Relaxed structures: I41/amd Mo2N(001) on P42/mnm FeGa3(001)

2 cells of Mo2N(001) on 1 of FeGa3(001), with [1-10] along [100]; the film is strained by +2.5% and +2.5% in the plane and −2.2% along its normal. The learned potential PET-MAD placed the film on the substrate, for up to three pairs of terminations. DFT then relaxed up to 6 Å on each side of the interface, with the rest of the substrate held and the rest of the film rigid, and the same atoms of each slab alone.

The strained slab of I41/amd Mo2N(001) alone (24 Mo and 12 N atoms), relaxed in r2SCAN+rVV10:
36
Lattice="6.1677 0 0 0 6.1677 0 0 0 24" pbc="T T F"
N 2.338 1.527 6.957
N 5.422 4.611 6.958
Mo 3.891 3.054 7.198
Mo 0.808 6.139 7.198
Mo 0.793 3.074 7.324
Mo 3.878 6.158 7.325
Mo 5.434 1.531 8.916
Mo 2.349 4.614 8.916
Mo 2.312 1.532 9.078
Mo 5.396 4.615 9.078
N 0.785 -0.001 9.173
N 3.869 3.083 9.173
Mo 0.781 3.079 10.882
Mo 3.865 6.163 10.881
N 5.405 1.525 11.02
N 2.321 4.609 11.02
Mo 3.855 3.042 11.224
Mo 0.771 6.125 11.224
Mo 2.328 1.52 12.778
Mo 5.412 4.603 12.778
N 0.733 3.016 12.958
N 3.816 6.1 12.958
Mo 5.398 1.485 13.094
Mo 2.314 4.569 13.094
N 2.266 1.507 14.814
N 5.35 4.591 14.814
Mo 3.804 3.078 14.897
Mo 0.72 6.162 14.897
Mo 0.797 3.047 15.048
Mo 3.881 6.13 15.048
Mo 5.38 1.529 16.681
Mo 2.296 4.613 16.681
Mo 2.437 1.425 16.773
Mo 5.521 4.509 16.773
N 0.739 0.023 17.021
N 3.823 3.107 17.021

The interface (14 Fe, 42 Ga, 24 Mo and 12 N atoms), relaxed in r2SCAN+rVV10:
92
Lattice="6.1677 0 0 0 6.1677 0 0 0 48" pbc="T T F"
Ga 2.208 2.197 7.035
Ga 3.964 3.948 7.04
Ga 0.009 3.088 8.208
Ga 3.071 6.151 8.217
Fe 0.884 0.885 8.422
Fe 5.279 5.283 8.417
Ga 5.145 1.02 9.891
Ga 1.008 5.152 9.906
Ga 2.113 2.107 10.071
Ga 4.065 4.058 10.077
Fe 4.043 2.126 11.629
Ga 0.001 3.076 11.624
Fe 2.124 4.043 11.632
Ga 3.086 6.166 11.624
Ga 2.126 2.126 13.165
Ga 4.042 4.042 13.165
Ga 5.21 0.958 13.335
Ga 0.958 5.21 13.335
Ga 3.084 0 14.865
Fe 0.966 0.966 14.865
Ga 0 3.084 14.865
Fe 5.202 5.202 14.865
Ga 5.21 0.958 16.396
Ga 0.958 5.21 16.396
Ga 2.126 2.126 16.566
Ga 4.042 4.042 16.566
Ga 3.084 0 18.096
Fe 4.05 2.118 18.096
Ga 0 3.084 18.096
Fe 2.118 4.05 18.096
Ga 2.126 2.126 19.626
Ga 4.042 4.042 19.626
Ga 5.21 0.958 19.796
Ga 0.958 5.21 19.796
Ga 3.084 0 21.326
Fe 0.966 0.966 21.326
Ga 0 3.084 21.326
Fe 5.202 5.202 21.326
Ga 5.21 0.958 22.857
Ga 0.958 5.21 22.857
Ga 2.126 2.126 23.026
Ga 4.042 4.042 23.026
Ga 3.083 -0.001 24.555
Fe 4.035 2.132 24.551
Ga 0.001 3.085 24.554
Fe 2.135 4.032 24.553
Ga 2.094 2.091 26.132
Ga 4.078 4.074 26.132
Ga 5.101 1.069 26.273
Ga 1.075 5.092 26.284
Fe 0.794 0.79 27.709
Fe 5.378 5.375 27.708
Ga 3.099 0.026 28.12
Ga 6.142 3.07 28.125
Ga 1.63 1.645 29.679
Ga 4.525 4.543 29.679
N 1.523 4.647 31.043
Mo 0.099 6.072 31.146
N 4.629 1.539 31.226
Mo 2.95 3.221 31.244
Mo 3.141 0.082 31.285
Mo 6.082 3.024 31.277
Mo 1.513 1.538 33.004
Mo 4.638 4.65 33.006
Mo 1.494 4.664 33.132
N 6.136 0.031 33.179
N 3.034 3.133 33.243
Mo 4.583 1.59 33.26
Mo 3.08 0.054 34.946
Mo 6.109 3.084 34.95
N 1.495 1.569 35.081
N 4.585 4.661 35.081
Mo 6.074 0.084 35.249
Mo 3.068 3.09 35.282
Mo 4.599 1.574 36.843
Mo 1.515 4.657 36.843
N 3.004 0.077 37.023
N 6.088 3.161 37.023
Mo 1.502 1.608 37.158
Mo 4.585 4.692 37.158
N 4.538 1.586 38.878
N 1.454 4.67 38.878
Mo 6.075 0.015 38.961
Mo 2.991 3.099 38.961
Mo 3.068 0.046 39.112
Mo 6.152 3.13 39.112
Mo 1.483 1.564 40.745
Mo 4.567 4.648 40.745
Mo 4.708 1.668 40.837
Mo 1.624 4.751 40.837
N 3.01 3.07 41.086
N 6.094 6.154 41.086
